Relaxed point defects in Zn5Mg3Pt4O16 (P2/m)

Each is one defect in a periodic cell, named by the atoms that it adds and removes. Nearby atoms may have rearranged, and its site needn't be the most stable one. Unless it was free, the lattice is the bulk crystal's, which may come from another functional.

Pt in place of one Zn atom (Mg30O160Pt41Zn49, charge +2), loosely relaxed in r2SCAN:
280
Lattice="11.7747 -6.1288 8.5103 11.8374 -6.1288 -8.5557 5.8717 12.2576 8.5216" pbc="T T T"
Pt 10.319 -4.582 -6.408
Zn 13.428 -6.128 -5.114
O 16.24 -7.793 -4.4
O 10.338 -4.466 -4.407
O 10.339 -1.668 -4.38
Mg 5.919 -3.064 -4.278
Mg 8.863 -3.054 -4.27
Mg 11.821 -3.052 -4.282
Mg 14.776 -3.058 -4.289
O 13.291 -4.456 -4.209
O 13.301 -1.67 -4.203
Zn 16.259 -6.128 -3.425
O 17.858 -9.193 -2.204
Pt 19.205 -7.66 -2.181
O 11.956 -6.128 -2.181
O 17.872 -6.132 -2.182
Pt 13.296 -4.595 -2.176
O 6.058 -3.067 -2.186
O 8.749 -3.067 -2.182
O 11.949 -3.065 -2.196
O 14.641 -3.067 -2.196
O 17.857 -3.065 -2.204
Pt 7.404 -1.534 -2.159
Pt 13.3 -1.533 -2.173
O 11.967 0.002 -2.174
Pt 13.301 1.53 -2.171
O 14.639 -6.128 -2.149
O 8.743 0 -2.122
O 14.645 -0.001 -2.136
Zn 16.25 3.011 -0.977
Zn 10.348 -3.064 -0.893
Zn 16.251 -3.064 -0.913
O 19.204 -7.537 -0.152
O 13.295 -4.719 -0.153
O 19.202 -4.717 -0.153
O 19.199 -1.408 -0.153
O 7.396 -1.414 -0.131
O 13.295 -1.413 -0.147
O 7.396 1.413 -0.132
O 13.299 1.407 -0.142
O 22.14 -10.869 0.048
Zn 11.806 -6.129 -0.023
Mg 14.759 -6.128 -0.037
Zn 17.71 -6.121 -0.031
Mg 20.66 -6.124 -0.04
Pt 0 0 0
Mg 3.022 -0.001 -0.02
Zn 5.919 0.002 -0.009
Mg 8.858 0.001 -0.015
Zn 11.803 -0.004 -0.023
Mg 14.753 -0.004 -0.03
Zn 17.707 -0.014 -0.036
O 16.22 -7.537 0.086
O 22.124 -7.548 0.077
O 10.315 -4.718 0.107
O 16.214 -4.716 0.084
O 4.409 -1.426 0.099
O 10.315 -1.413 0.102
O 16.213 -1.408 0.083
O 4.407 1.425 0.1
O 10.317 1.411 0.1
O 16.217 1.418 0.088
O 16.236 4.74 0.058
Zn 13.263 -3.066 0.848
Zn 19.169 -3.064 0.842
Zn 19.125 -9.176 0.852
Zn 7.369 -3.068 0.866
Zn 13.216 3.048 0.859
Zn 19.167 3.012 0.909
Zn 7.369 3.067 0.866
O 17.559 6.128 2.001
O 20.768 -9.201 2.136
O 23.455 -9.2 2.127
Pt 16.209 -7.66 2.113
Pt 22.112 -7.66 2.107
O 14.865 -6.127 2.076
O 17.545 -6.128 2.117
O 20.777 -6.131 2.067
O 23.447 -6.135 2.104
Pt 10.316 -4.596 2.13
Pt 16.212 -4.592 2.11
Pt 22.117 -4.592 2.102
O 14.865 -3.065 2.135
O 17.557 -3.063 2.131
O 20.774 -3.064 2.125
Pt 4.415 -1.535 2.132
Pt 10.313 -1.536 2.129
Pt 16.211 -1.534 2.111
Pt 22.116 -1.534 2.102
O 3.065 -0.001 2.076
O 5.744 0 2.13
O 8.969 -0.005 2.092
O 11.645 -0.001 2.129
O 14.869 0.002 2.079
O 17.54 0.007 2.113
O 20.772 0.001 2.065
Pt 4.414 1.535 2.133
Pt 10.307 1.532 2.128
Pt 16.205 1.532 2.117
O 14.862 3.072 2.145
O 17.549 3.07 2.137
O 20.772 3.068 2.127
Pt 10.305 4.594 2.126
Pt 16.188 4.582 2.113
O 11.641 6.13 2.122
O 14.86 6.129 2.072
O 8.97 -3.069 2.152
O 11.665 -3.067 2.151
O 3.063 3.061 2.162
O 5.752 3.064 2.158
O 8.964 3.063 2.152
O 11.652 3.063 2.156
Zn 13.282 -6.128 3.359
Zn 19.173 -6.126 3.361
Zn 25.078 -6.126 3.352
Zn 7.374 0.001 3.386
Zn 13.265 0 3.372
Zn 19.176 -0.002 3.362
Zn 7.37 6.124 3.383
Zn 13.236 6.126 3.388
O 16.208 -7.799 4.141
O 16.212 -4.456 4.139
O 22.118 -4.459 4.128
O 16.219 -1.666 4.138
O 22.12 -1.667 4.128
O 16.208 1.671 4.139
O 22.12 1.669 4.127
O 16.207 4.466 4.113
O 10.322 -4.458 4.164
Mg 8.837 -3.059 4.245
Mg 11.794 -3.054 4.238
Mg 14.753 -3.054 4.225
Mg 17.699 -3.062 4.226
Mg 20.647 -3.063 4.225
Mg 23.595 -3.064 4.22
O 10.314 -1.672 4.159
O 4.402 1.665 4.156
O 10.308 1.668 4.155
Mg 17.69 3.054 4.238
Mg 20.647 3.059 4.231
O 4.41 4.459 4.162
O 10.309 4.459 4.152
O 10.314 7.795 4.153
O 19.17 -7.795 4.323
O 19.174 -4.459 4.324
O 25.074 -4.459 4.314
Mg 5.887 -3.064 4.255
O 7.364 -1.669 4.349
O 13.276 -1.671 4.337
O 19.176 -1.668 4.321
O 25.081 -1.665 4.32
O 7.363 1.667 4.348
O 13.265 1.666 4.338
O 19.17 1.672 4.318
Mg 5.889 3.064 4.256
Mg 8.836 3.063 4.251
Mg 11.785 3.062 4.251
Mg 14.731 3.054 4.251
O 7.366 4.459 4.348
O 13.272 4.456 4.338
O 19.161 4.458 4.312
O 13.276 7.798 4.335
O 13.277 -4.466 4.363
Zn 16.248 -6.126 5.088
Zn 22.114 -6.124 5.093
Zn 10.308 0.002 5.114
Zn 16.219 0 5.104
Zn 22.11 -0.001 5.09
Zn 4.406 6.126 5.124
Zn 10.311 6.126 5.115
Zn 16.202 6.128 5.117
Pt 19.179 -4.594 6.35
O 8.712 -3.068 6.349
O 11.935 -3.071 6.339
O 14.622 -3.072 6.332
O 17.832 -3.063 6.32
O 20.52 -3.063 6.324
O 23.732 -3.064 6.319
O 26.421 -3.061 6.314
Pt 19.177 -1.532 6.348
Pt 25.069 -1.535 6.343
O 17.839 0.001 6.347
O 23.74 0 6.346
Pt 19.171 1.536 6.347
Pt 25.069 1.536 6.344
O 11.927 3.063 6.345
O 14.618 3.065 6.341
O 17.819 3.067 6.325
O 20.514 3.069 6.324
Pt 19.167 4.596 6.346
O 6.029 9.199 6.349
O 8.715 9.201 6.341
O 14.625 -6.129 6.404
O 17.843 -6.13 6.354
Pt 13.296 -4.583 6.364
Pt 13.279 -1.531 6.359
O 8.712 -0.002 6.411
O 11.943 -0.007 6.363
O 14.615 -0.002 6.398
O 20.515 0.005 6.384
O 26.419 0.001 6.399
Pt 7.368 1.534 6.374
Pt 13.273 1.534 6.366
O 8.71 3.064 6.351
Pt 7.367 4.593 6.374
Pt 13.271 4.592 6.366
O 6.037 6.135 6.372
O 8.708 6.131 6.409
O 11.939 6.128 6.359
O 14.619 6.127 6.4
Pt 7.372 7.659 6.369
Pt 13.274 7.66 6.363
O 11.925 -6.128 6.475
Zn 22.115 -3.067 7.61
Zn 10.317 -3.012 7.567
Zn 16.268 -3.048 7.617
Zn 10.315 3.064 7.634
Zn 16.221 3.066 7.629
Zn 22.115 3.068 7.61
Zn 10.359 9.176 7.623
O 13.248 -4.74 8.418
O 13.267 -1.418 8.389
O 19.167 -1.411 8.376
O 25.076 -1.425 8.376
O 13.271 1.408 8.393
O 19.169 1.413 8.374
O 25.075 1.426 8.377
O 13.27 4.716 8.392
O 19.168 4.718 8.369
O 7.36 7.548 8.399
O 13.264 7.537 8.39
O 7.344 10.869 8.428
Zn 11.777 0.014 8.512
Mg 14.731 0.004 8.506
Zn 17.681 0.004 8.499
Mg 20.626 -0.001 8.491
Zn 23.565 -0.002 8.485
Mg 26.462 0 8.496
Mg 8.824 6.124 8.516
Zn 11.774 6.121 8.507
Mg 14.725 6.128 8.513
O 16.185 -1.407 8.618
O 22.088 -1.413 8.608
O 10.284 1.408 8.629
O 16.189 1.413 8.623
O 22.088 1.414 8.607
O 10.282 4.716 8.629
O 16.189 4.719 8.629
O 10.28 7.537 8.628
Zn 13.233 3.064 9.389
Zn 19.135 3.064 9.369
Zn 13.234 -3.011 9.453
Pt 16.183 -1.53 10.647
O 14.839 0.001 10.612
O 20.741 0 10.598
Pt 16.184 1.533 10.649
Pt 22.08 1.534 10.635
O 14.844 6.128 10.625
O 17.517 -0.002 10.65
O 11.626 3.065 10.68
O 14.843 3.067 10.672
O 17.534 3.065 10.672
O 20.735 3.067 10.658
O 23.425 3.067 10.663
Pt 16.188 4.595 10.652
O 11.612 6.132 10.658
O 17.528 6.128 10.658
Pt 10.279 7.659 10.657
O 11.626 9.193 10.68
Zn 13.225 6.128 11.901
O 16.183 1.67 12.679
Mg 20.621 3.054 12.746
O 16.193 4.456 12.686
Mg 14.707 3.058 12.765
Mg 17.663 3.052 12.759
O 19.145 1.668 12.857
O 19.145 4.466 12.883
O 13.243 7.793 12.876
Zn 16.057 6.128 13.59
Pt 19.164 4.583 14.884
